Relaxed structures from a DFT study of these cases:
- methoxo(methyl)bis(methylcyclopentadienyl)hafnium adsorbed on a full inhibitor layer of pyridine (bound by pyridine → C5H4N* + ½ H2; 4.7 per nm²) on bare Cu(111)
- the reaction [C5H4N]* + Hf(MeCp)2Me(OMe) → Me* + [C5H4N]Hf(MeCp)2(OMe)* (Hf(MeCp)2Me(OMe) = methoxo(methyl)bis(methylcyclopentadienyl)hafnium) at a full inhibitor layer of pyridine (bound by pyridine → C5H4N* + ½ H2; 4.7 per nm²) on bare Cu(111)
- methoxo(methyl)bis(methylcyclopentadienyl)hafnium adsorbed on a full inhibitor layer of pyridine (bound by pyridine → C5H4N* + ½ H2; 4.7 per nm²), less one molecule per cell, on bare Cu(111)
- the reaction [C5H4N]* + Hf(MeCp)2Me(OMe) → Me* + [C5H4N]Hf(MeCp)2(OMe)* (Hf(MeCp)2Me(OMe) = methoxo(methyl)bis(methylcyclopentadienyl)hafnium) at a full inhibitor layer of pyridine (bound by pyridine → C5H4N* + ½ H2; 4.7 per nm²), less one molecule per cell, on bare Cu(111)
- the reaction Hf(MeCp)2Me(OMe) → Hf(MeCp)2(OMe)* + Me* (Hf(MeCp)2Me(OMe) = methoxo(methyl)bis(methylcyclopentadienyl)hafnium) at a full inhibitor layer of pyridine (bound by pyridine → C5H4N* + ½ H2; 4.7 per nm²), less one molecule per cell, on bare Cu(111)

They can include metastable forms and reference structures, such as a clean host or a free molecule. Learned potentials proposed many of the starting structures, and made any amorphous part.

A slab (C44Cu108H44HfN6O, net moment 1 μB), relaxed in r2SCAN+rVV10 with the first 54 atoms held:
204
Lattice="13.0813 0 0 -6.5407 11.3288 0 0 0 30" pbc="T T F"
Cu 2.907 0 6
Cu 7.267 0 6
Cu 11.628 0 6
Cu 0.727 1.259 6
Cu 5.087 1.259 6
Cu 9.448 1.259 6
Cu -1.454 2.518 6
Cu 2.907 2.518 6
Cu 7.267 2.518 6
Cu 0.727 3.776 6
Cu 5.087 3.776 6
Cu 9.448 3.776 6
Cu -1.454 5.035 6
Cu 2.907 5.035 6
Cu 7.267 5.035 6
Cu -3.634 6.294 6
Cu 0.727 6.294 6
Cu 5.087 6.294 6
Cu -1.454 7.553 6
Cu 2.907 7.553 6
Cu 7.267 7.553 6
Cu -3.634 8.811 6
Cu 0.727 8.811 6
Cu 5.087 8.811 6
Cu -5.814 10.07 6
Cu -1.453 10.07 6
Cu 2.907 10.07 6
Cu 1.454 0 8.056
Cu 5.814 0 8.056
Cu 10.174 0 8.056
Cu -0.727 1.259 8.056
Cu 3.634 1.259 8.056
Cu 7.994 1.259 8.056
Cu 1.454 2.518 8.056
Cu 5.814 2.518 8.056
Cu 10.174 2.518 8.056
Cu -0.727 3.776 8.056
Cu 3.634 3.776 8.056
Cu 7.994 3.776 8.056
Cu -2.907 5.035 8.056
Cu 1.454 5.035 8.056
Cu 5.814 5.035 8.056
Cu -0.727 6.294 8.056
Cu 3.634 6.294 8.056
Cu 7.994 6.294 8.056
Cu -2.907 7.553 8.056
Cu 1.454 7.553 8.056
Cu 5.814 7.553 8.056
Cu -5.087 8.811 8.056
Cu -0.727 8.811 8.056
Cu 3.634 8.811 8.056
Cu -2.907 10.07 8.056
Cu 1.454 10.07 8.056
Cu 5.814 10.07 8.056
Cu 8.697 7.533 10.044
Cu 0 0.017 10.097
Cu 8.711 0.011 10.133
Cu 6.546 1.241 10.055
Cu 10.902 1.245 10.145
Cu 2.172 1.251 10.051
Cu 8.741 2.502 10.104
Cu 2.182 3.759 10.142
Cu 6.52 3.778 10.139
Cu 10.897 3.767 10.051
Cu 0.013 5.015 10.119
Cu 4.361 5 10.091
Cu 8.706 5.017 10.141
Cu -2.212 6.3 10.104
Cu 2.16 6.274 10.078
Cu -0.011 7.542 10.062
Cu 4.373 7.555 10.093
Cu -2.171 8.799 10.114
Cu 2.159 8.803 10.076
Cu 6.529 8.794 10.14
Cu -4.396 10.055 10.075
Cu -0.013 10.051 10.138
Cu 4.379 10.064 10.115
Cu -2.163 11.314 10.097
Cu -0.009 2.514 10.165
Cu 4.367 2.492 10.159
Cu 6.519 6.269 10.156
Cu 7.293 2.48 12.042
Cu 2.887 7.572 12.048
Cu -3.639 11.276 12.04
Cu 2.932 2.4 12.143
Cu -1.492 5.067 12.05
Cu 2.883 5.094 12.118
Cu 0.692 6.335 12.149
Cu -3.673 8.815 12.052
Cu 2.885 10.019 12.084
Cu -5.801 10.105 12.147
Cu 11.686 0.033 12.17
Cu 9.419 1.134 12.213
Cu 5.164 1.199 12.171
Cu 0.789 1.272 12.191
Cu -1.475 2.601 12.178
Cu 9.489 3.788 12.157
Cu 0.686 3.876 12.24
Cu 7.239 4.921 12.225
Cu 5.022 6.271 12.155
Cu -3.634 6.365 12.168
Cu -1.439 7.521 12.167
Cu 7.301 7.541 12.161
Cu 5.081 8.731 12.208
Cu 0.727 8.769 12.161
Cu -1.548 9.963 12.204
Cu 0.707 11.301 12.192
Cu 5.076 3.664 12.25
C 6.083 0.321 13.84
C 1.883 2.129 13.834
C 10.294 3.013 13.842
C 4.035 5.577 13.792
C 8.196 6.787 13.82
C 0.043 7.483 13.88
C 5.674 10.681 13.921
N 9.763 1.766 14.063
N 1.152 3.264 14.088
N 4.541 4.332 14.08
N 7.668 5.547 14.081
N 5.546 9.325 14.056
N -1.214 10.53 14.085
H 0.579 6.609 14.28
H -0.973 7.449 14.303
H 0.533 8.373 14.302
H 3.138 7.339 14.64
H 2.919 0.481 14.745
H -4.056 8.553 14.711
H 7.105 1.961 14.766
H -1.99 4.759 14.807
C 6.503 1.077 14.949
C 2.341 1.38 14.933
C 3.542 6.354 14.859
C 8.644 7.556 14.911
H -0.526 1.183 14.992
C 10.683 3.764 14.964
C 12.462 0.107 15.077
H 5.646 7.64 15.236
C 5.704 8.722 15.238
H 9.231 0.257 15.35
C 9.633 1.264 15.289
C 0.871 3.643 15.335
C 4.547 3.865 15.331
C 7.612 5.066 15.322
C -1.548 10.167 15.321
H 7.21 4.065 15.432
H 0.292 4.552 15.446
H -2.142 9.264 15.418
H 4.909 2.853 15.46
C 6.16 0.706 16.24
C 2.051 1.772 16.231
C 10.53 3.256 16.248
C 3.61 5.895 16.164
C 8.563 7.07 16.208
C 6.023 10.823 16.317
C 9.993 1.985 16.42
C 1.294 2.92 16.443
C 4.116 4.623 16.409
C 8.042 5.797 16.422
C 5.928 9.438 16.403
C -1.159 10.897 16.436
H 0.854 6.716 16.504
H -1.811 6.646 16.76
H 3.269 6.523 16.981
H -4.181 7.678 17.043
H 2.413 1.185 17.071
H 6.495 1.301 17.086
H 10.84 3.848 17.104
H 12.73 0.093 17.207
H 6.037 8.914 17.345
H 9.875 1.543 17.403
H 1.045 3.274 17.436
H 4.158 4.208 17.409
H 7.972 5.368 17.414
C 0.317 6.422 17.393
H -1.457 10.563 17.42
C -1.098 6.359 17.521
H 1.581 10.154 17.549
H -3.717 9.94 18.503
C 0.875 5.981 18.616
C 1.409 9.849 18.57
C -1.418 5.914 18.822
H 1.927 5.898 18.844
H 2.864 8.191 18.861
H -3.472 6.488 19.025
H 9.888 4.747 19.128
Hf -0.278 8.139 19.066
O -2.085 8.863 19.133
C 2.096 8.828 19.273
H -0.179 11.259 19.274
C -2.784 5.727 19.394
C -3.066 9.815 19.379
C -0.19 5.715 19.518
C 0.507 10.453 19.493
H -2.635 10.799 19.615
H -3.695 9.512 20.224
H -0.097 5.338 20.526
H -2.763 5.793 20.483
C 1.58 8.769 20.592
C 0.605 9.792 20.736
H 1.891 8.088 21.372
H -1.141 10.532 21.743
C -0.161 10.116 21.977
H -0.309 9.229 22.594
H 0.375 10.854 22.581
